Relaxed surfaces of Ga2Pt2Al (P3m1)

Miller indices refer to the conventional cell with roughly a = 4.2 Å, c = 5.2 Å. A slab's termination, or an adsorbate's site, needn't be the most stable one. Unless it was free, the lattice is the bulk crystal's, which may come from another functional.

A (01-11) slab (5 Al, 10 Ga and 10 Pt atoms), relaxed in r2SCAN with the first 9 atoms held:
25
Lattice="4.2201 0 0 -2.1101 6.3899 0 0 0 28.08" pbc="T T F"
Pt 0 3.51 11.538
Ga 2.11 5.011 11.976
Al 0 1.261 13.106
Pt 2.11 2.754 13.55
Ga 0 4.156 14.058
Pt 2.11 5.6 14.536
Ga 2.11 0.712 14.974
Al 2.11 3.352 16.104
Pt 0 4.844 16.548
Al 2.11 3.741 7.543
Pt 0 5.081 7.738
Ga 0 0.169 7.775
Pt 2.11 1.46 8.522
Ga 0 2.889 8.978
Al 0 5.609 10.171
Pt 0 0.672 10.579
Ga 2.11 2.087 11.017
Ga 2.11 6.199 17.12
Pt 2.11 1.293 17.492
Ga 0 2.742 17.894
Al 0 5.479 19.11
Pt 0 0.516 19.553
Ga 2.11 1.805 20.308
Pt 0 3.294 20.359
Ga 2.11 4.641 20.601

A (10-10) slab (4 Al, 8 Ga and 8 Pt atoms), relaxed in r2SCAN with the first 7 atoms held:
20
Lattice="4.2201 0 0 0 5.2416 0 0 0 27.6207" pbc="T T F"
Pt 0 0.881 11.983
Al 0 3.381 11.983
Ga 2.11 1.862 13.201
Pt 2.11 4.351 13.201
Ga 0 5.212 14.419
Pt 2.11 0.881 15.638
Al 2.11 3.381 15.638
Ga 0 0.542 7.029
Pt 2.11 0.809 8.247
Al 2.11 3.32 8.471
Pt 0 4.312 9.53
Ga 0 1.819 9.594
Ga 2.11 5.226 10.727
Pt 0 4.325 16.831
Ga 0 1.857 16.917
Ga 2.11 5.203 18.037
Pt 0 0.855 19.294
Al 0 3.385 19.404
Ga 2.11 1.798 20.345
Pt 2.11 4.303 20.329

A (02-21) slab (6 Al, 12 Ga and 12 Pt atoms), relaxed in r2SCAN with the first 13 atoms held:
30
Lattice="4.2201 0 0 -2.1101 11.1019 0 0 0 24.5457" pbc="T T F"
Ga 2.11 1.175 10.534
Ga 2.11 8.713 10.486
Al 0 4.797 10.561
Pt 0 2.436 11.384
Pt 2.11 6.114 11.392
Ga 2.11 3.764 12.212
Ga 0 7.328 12.259
Al 2.11 10.95 12.287
Pt 2.11 1.165 13.118
Pt 2.11 8.589 13.11
Ga 0 9.916 13.937
Ga 0 2.378 13.985
Al 2.11 6 14.012
Al 2.11 3.744 7.574
Pt 2.11 1.288 8.099
Pt 0 4.953 8.102
Ga 0 2.452 8.597
Ga 2.11 6.367 8.611
Al 0 9.803 8.99
Pt 2.11 11.048 9.636
Pt 0 7.42 9.657
Pt 2.11 3.642 14.813
Pt 0 7.305 14.864
Ga 0 4.94 15.563
Al 2.11 1.077 15.681
Ga 2.11 8.374 15.914
Pt 0 9.799 16.432
Pt 0 2.453 16.572
Ga 2.11 11.05 17.037
Ga 2.11 3.093 17.677

A (11-20) slab (6 Al, 12 Ga and 12 Pt atoms), relaxed in r2SCAN:
30
Lattice="5.2416 0 0 0 7.3095 0 0 0 24.7703" pbc="T T F"
Ga 0.001 7.298 6.949
Ga 1.837 2.514 7.082
Pt 4.382 2.389 7.187
Al 3.386 4.761 7.2
Pt 0.847 4.904 7.2
Al 3.383 1.213 9.165
Ga 5.237 3.646 9.217
Ga 1.857 6.126 9.181
Pt 0.89 1.197 9.3
Pt 4.34 6.109 9.271
Ga 5.192 0.009 11.349
Ga 1.869 2.428 11.341
Pt 4.338 2.459 11.328
Pt 0.89 4.873 11.322
Al 3.372 4.896 11.325
Pt 0.89 1.218 13.448
Al 3.372 1.241 13.445
Ga 5.192 3.664 13.422
Ga 1.869 6.082 13.43
Pt 4.338 6.114 13.443
Pt 4.34 2.454 15.499
Pt 0.89 4.852 15.47
Ga 1.857 2.472 15.589
Al 3.383 4.868 15.606
Ga 5.237 7.301 15.554
Al 3.386 1.107 17.57
Pt 0.847 1.249 17.57
Pt 4.382 6.044 17.583
Ga 1.837 6.168 17.689
Ga 0.001 3.643 17.821
